Relaxed crystal structures

InSnSiN3 (P3m1), relaxed in r2SCAN+rVV10:
{"group": "P3m1", "cell": {"a": 3.091, "c": 9.981}, "sites": [["In", "1a", 0, 0, 0], ["Sn", "1b", "1/3", "2/3", 0.323], ["Si", "1c", "2/3", "1/3", 0.6149], ["N", "1a", 0, 0, 0.2113], ["N", "1b", "1/3", "2/3", 0.6649], ["N", "1c", "2/3", "1/3", 0.4438]]}

InSnSiN3 (Cc), relaxed in r2SCAN+rVV10:
{"group": "Cc", "cell": {"a": 10.068, "b": 6.102, "c": 5.228, "beta": 108.39}, "sites": [["In", "4a", 0, 0.4011, 0.77], ["Sn", "4a", 0.8457, 0.1392, 0.27], ["Si", "4a", 0.1674, 0.115, 0.1718], ["N", "4a", 0.2226, 0.1054, 0.5206], ["N", "4a", 0.7255, 0.1417, 0.551], ["N", "4a", -0.0165, 0.1188, 0.0333]]}

NaSnSiN3 (Cc), no spin, relaxed in r2SCAN+rVV10:
{"group": "Cc", "cell": {"a": 10.134, "b": 5.874, "c": 5.154, "beta": 90.09}, "sites": [["Na", "4a", 0, 0.3342, 0.77], ["Sn", "4a", 0.8219, 0.1734, 0.3001], ["Si", "4a", 0.1575, 0.1526, 0.298], ["N", "4a", 0.1897, 0.1034, 0.6306], ["N", "4a", 0.7815, 0.159, 0.6926], ["N", "4a", 0.0075, 0.2653, 0.2344]]}

InSnSiN3 (Cc), relaxed in r2SCAN+rVV10:
{"group": "Cc", "cell": {"a": 10.123, "b": 6.391, "c": 5.218, "beta": 106.77}, "sites": [["Sn", "4a", 0.005, 0.3896, 0.77], ["In", "4a", 0.8312, 0.1293, 0.2006], ["Si", "4a", 0.1666, 0.1065, 0.1253], ["N", "4a", 0.2209, 0.1013, 0.4696], ["N", "4a", 0.7176, 0.1553, 0.5007], ["N", "4a", -0.0152, 0.1214, -0.0134]]}

InSnSiN3 (Pm), relaxed in r2SCAN+rVV10:
{"group": "Pm", "cell": {"a": 7.586, "b": 3, "c": 58.06, "beta": 93.74}, "sites": [["Si", "1a", 0.7895, 0, 0.251], ["Si", "1a", 0.0032, 0, 0.2094], ["Si", "1a", 0.187, 0, 0.2566], ["Si", "1b", 0.6772, 0.5, 0.1895], ["Si", "1b", 0.4629, 0.5, 0.2307], ["Si", "1b", 0.2804, 0.5, 0.1835], ["Si", "1b", 0.1158, 0.5, 0.0766], ["Si", "1b", 0.9045, 0.5, 0.1183], ["Si", "1b", 0.7235, 0.5, 0.0706], ["Si", "1a", 0.231, 0, 0.1379], ["Si", "1a", 0.4454, 0, 0.0964], ["Si", "1a", 0.6265, 0, 0.1439], ["N", "1a", -0.0085, 0, 0.2389], ["N", "1b", 0.6763, 0.5, 0.243], ["N", "1b", 0.1033, 0.5, 0.2009], ["N", "1b", 0.197, 0.5, 0.2721], ["N", "1b", 0.4731, 0.5, 0.2011], ["N", "1a", 0.7885, 0, 0.1968], ["N", "1a", 0.3645, 0, 0.2391], ["N", "1a", 0.2692, 0, 0.1675], ["N", "1a", 0.8171, 0, 0.2809], ["N", "1b", -0.0844, 0.5, 0.0887], ["N", "1a", 0.2315, 0, 0.0838], ["N", "1a", 0.804, 0, 0.1264], ["N", "1a", 0.7195, 0, 0.055], ["N", "1a", 0.4346, 0, 0.1259], ["N", "1b", 0.1201, 0.5, 0.1302], ["N", "1b", 0.543, 0.5, 0.0876], ["N", "1b", 0.6376, 0.5, 0.1597], ["N", "1b", 0.0794, 0.5, 0.0466], ["Sn", "1a", -0.0905, 0, 0.0287], ["Sn", "1b", 0.3363, 0.5, 0.0314], ["In", "1b", 0.9893, 0.5, 0.2967], ["In", "1a", 0.5603, 0, 0.298], ["Sn", "1b", 0.2646, 0.5, 0.3358], ["In", "1a", 0.8001, 0, 0.3432], ["Sn", "1b", 0.5482, 0.5, 0.3773], ["In", "1a", 0.0988, 0, 0.3797], ["Sn", "1b", 0.8483, 0.5, 0.4153], ["In", "1a", 0.3666, 0, 0.4204], ["Sn", "1b", 0.1238, 0.5, 0.4562], ["In", "1a", 0.6632, 0, 0.4578], ["Sn", "1b", 0.4236, 0.5, 0.4943], ["In", "1a", -0.068, 0, 0.4985], ["Sn", "1b", 0.6929, 0.5, 0.5358], ["In", "1a", 0.2318, 0, 0.5354], ["Sn", "1b", -0.0003, 0.5, 0.5722], ["In", "1a", 0.5007, 0, 0.5774], ["Sn", "1b", 0.2576, 0.5, 0.6134], ["In", "1a", 0.8094, 0, 0.6145], ["Sn", "1b", 0.5656, 0.5, 0.6492], ["In", "1a", 0.0629, 0, 0.6597], ["Sn", "1b", 0.7911, 0.5, 0.6939], ["In", "1a", 0.3965, 0, 0.6936], ["N", "1a", 1.0349, 0, 0.7477], ["N", "1a", 0.1784, 0, 0.7465], ["N", "1b", 0.5298, 0.5, 0.7693], ["N", "1b", 0.6213, 0.5, 0.7555], ["N", "1a", 0.8602, 0, 0.8019], ["N", "1a", 0.0045, 0, 0.8024], ["N", "1b", 0.4362, 0.5, 0.826], ["N", "1b", 0.5669, 0.5, 0.8351], ["N", "1a", 1.0064, 0, 0.86], ["N", "1a", 1.1496, 0, 0.8588], ["N", "1b", 0.2753, 0.5, 0.9077], ["N", "1b", 0.3364, 0.5, 0.9253], ["N", "1a", 0.7234, 0, 0.9121], ["N", "1a", 0.8669, 0, 0.9113], ["N", "1b", 0.0182, 0.5, 0.9592], ["N", "1b", 0.0862, 0.5, 0.9764], ["N", "1a", 0.4905, 0, 0.9741], ["N", "1a", 0.6282, 0, 0.9695]]}

InSnSiN3 (Pmn21), relaxed in r2SCAN+rVV10:
{"group": "Pmn2_1", "cell": {"a": 3.145, "b": 10.496, "c": 5.183}, "sites": [["In", "2a", 0, 0.0649, 0], ["Si", "2a", 0, 0.2268, 0.4853], ["Sn", "2a", 0.5, 0.3755, 0.9806], ["N", "2a", 0, 0.063, 0.4124], ["N", "2a", 0, 0.2462, 0.8226], ["N", "2a", 0.5, 0.2797, 0.358]]}

InSnSiN3 (Pmn21), relaxed in r2SCAN+rVV10:
{"group": "Pmn2_1", "cell": {"a": 9.787, "b": 9.982, "c": 5.245}, "sites": [["Si", "2a", 0, 0.0454, 0.01], ["In", "4b", 0.3296, 0.0656, 1], ["In", "2a", 0, 0.2407, 0.4783], ["Si", "4b", 0.3465, 0.2285, 0.4767], ["Sn", "2a", 0.5, 0.3834, 0.9745], ["Sn", "4b", 0.1664, 0.3686, 0.9715], ["N", "2a", 0, 0.037, 0.34], ["N", "4b", 0.3547, 0.0469, 0.4128], ["N", "2a", 0, 0.2083, 0.8893], ["N", "4b", 0.3392, 0.2521, 0.8074], ["N", "2a", 0.5, 0.2815, 0.3434], ["N", "4b", 0.2008, 0.2784, 0.3291]]}

InSnSiN3 (P21), relaxed in r2SCAN+rVV10:
{"group": "P2_1", "cell": {"a": 9.722, "b": 5.201, "c": 10.636, "beta": 107.12}, "sites": [["Si", "2a", 0.0945, 0.01, 0.0444], ["In", "2a", 0.7799, 0.021, 0.0632], ["In", "2a", 0.4323, 0.0303, 0.0674], ["In", "2a", 0.1636, 0.4973, 0.2399], ["Si", "2a", 0.8219, 0.504, 0.2266], ["Si", "2a", 0.5021, 0.5075, 0.2251], ["Sn", "2a", 0.7104, 1.009, 0.376], ["Sn", "2a", 0.0411, 0.991, 0.37], ["Sn", "2a", 0.374, 0.9951, 0.3697], ["N", "2a", 0.0686, 0.3494, 0.0304], ["N", "2a", 0.7873, 0.4397, 0.0489], ["N", "2a", 0.4336, 0.4462, 0.0537], ["N", "2a", 0.1598, 0.9124, 0.207], ["N", "2a", 0.8291, 0.8375, 0.247], ["N", "2a", 0.5083, 0.8409, 0.2502], ["N", "2a", 0.6751, 0.3705, 0.2649], ["N", "2a", 0.9845, 0.3647, 0.2968], ["N", "2a", 0.379, 0.365, 0.2894]]}

InSnSiN3 (Pnma), relaxed in r2SCAN+rVV10:
{"group": "Pnma", "cell": {"a": 19.785, "b": 9.785, "c": 5.259}, "sites": [["Si", "4c", 0.273, 0.25, 0.2727], ["In", "8d", 0.2826, 0.5802, 0.2637], ["In", "4c", 0.3723, 0.25, 0.7415], ["Si", "8d", 0.3653, 0.5966, 0.7411], ["Sn", "4c", 0.4427, 0.75, 0.2371], ["Sn", "8d", 0.4358, 0.4167, 0.2342], ["N", "4c", 0.2694, 0.25, 0.6023], ["N", "8d", 0.2737, 0.6045, 0.676], ["N", "4c", 0.3549, 0.25, 0.1515], ["N", "8d", 0.3766, 0.5895, 0.0717], ["N", "4c", 0.3919, 0.75, 0.6091], ["N", "8d", 0.3917, 0.4514, 0.5947]]}

InSnSiN3 (P63), relaxed in r2SCAN+rVV10:
{"group": "P6_3", "cell": {"a": 11.248, "c": 5.233}, "sites": [["Si", "6c", 0.5084, 0.1764, 0], ["In", "6c", 0.6497, 0.1483, 0.4989], ["Sn", "6c", 0.2871, 0.0047, 0.4934], ["N", "6c", 0.4864, 0.1672, 0.3322], ["N", "6c", 0.6671, 0.1863, 0.9092], ["N", "6c", 0.3787, 0.0374, 0.8567]]}

InSnSiN3 (Pca21), relaxed in r2SCAN+rVV10:
{"group": "Pca2_1", "cell": {"a": 5.619, "b": 12.182, "c": 5.154}, "sites": [["In", "4a", 0.0756, 0.0849, 0], ["Si", "4a", 0.9171, 0.2096, 0.489], ["Sn", "4a", 0.062, 0.3756, -0.0033], ["N", "4a", 0.0492, 0.08, 0.4204], ["N", "4a", 0.8618, 0.2109, 0.8294], ["N", "4a", 0.1027, 0.306, 0.3739]]}

InSnSiN3 (P63), relaxed in r2SCAN+rVV10:
{"group": "P6_3", "cell": {"a": 11.17, "c": 5.122}, "sites": [["Si", "6c", 0.509, 0.1785, 0], ["Sn", "6c", 0.6425, 0.1439, 0.4996], ["In", "6c", 0.2427, 0.0101, 0.5146], ["N", "6c", 0.4942, 0.1813, 0.3394], ["N", "6c", 0.6667, 0.1869, 0.8974], ["N", "6c", 0.379, 0.0334, 0.865]]}

InSnSiN3 (Pna21), relaxed in r2SCAN+rVV10:
{"group": "Pna2_1", "cell": {"a": 5.546, "b": 12.994, "c": 5.138}, "sites": [["In", "4a", 0.0831, 0.1719, 0], ["Sn", "4a", 0.1546, 0.437, 0.005], ["Si", "4a", 0.0639, 0.6894, 0.0103], ["N", "4a", -0.001, 0.4313, 0.6395], ["N", "4a", 0.0636, 0.6804, 0.6698], ["N", "4a", 0.1541, 0.2263, 0.6148]]}

InSnGeN3 (Pna21), no spin, relaxed in r2SCAN+rVV10:
{"group": "Pna2_1", "cell": {"a": 5.658, "b": 13.178, "c": 5.254}, "sites": [["In", "4a", 0.0682, 0.1707, 0], ["Sn", "4a", 0.1444, 0.4363, 0.0007], ["Ge", "4a", 0.0737, 0.6885, 0.0026], ["N", "4a", 0.0193, 0.4358, 0.6291], ["N", "4a", 0.0766, 0.6809, 0.6471], ["N", "4a", 0.1246, 0.2114, 0.6116]]}

InSnGeN3 (Pmn21), no spin, relaxed in r2SCAN+rVV10:
{"group": "Pmn2_1", "cell": {"a": 10.041, "b": 10.095, "c": 5.354}, "sites": [["Ge", "2a", 0, 0.0518, 0.01], ["In", "4b", 0.3313, 0.0651, 1.0005], ["In", "2a", 0, 0.2426, 0.4826], ["Ge", "4b", 0.3431, 0.2332, 0.4799], ["Sn", "2a", 0.5, 0.385, 0.9742], ["Sn", "4b", 0.1668, 0.3723, 0.9753], ["N", "2a", 0, 0.0373, 0.3552], ["N", "4b", 0.3486, 0.0426, 0.4051], ["N", "2a", 0, 0.2249, 0.8873], ["N", "4b", 0.3381, 0.2549, 0.8254], ["N", "2a", 0.5, 0.2861, 0.3316], ["N", "4b", 0.191, 0.2797, 0.3243]]}

InSnGeN3 (P63), no spin, relaxed in r2SCAN+rVV10:
{"group": "P6_3", "cell": {"a": 11.545, "c": 5.342}, "sites": [["Ge", "6c", 0.5054, 0.1724, 0], ["In", "6c", 0.6531, 0.1519, 0.4968], ["Sn", "6c", 0.2911, 0.0039, 0.4928], ["N", "6c", 0.488, 0.1667, 0.3479], ["N", "6c", 0.6681, 0.1794, 0.9011], ["N", "6c", 0.3707, 0.027, 0.8558]]}
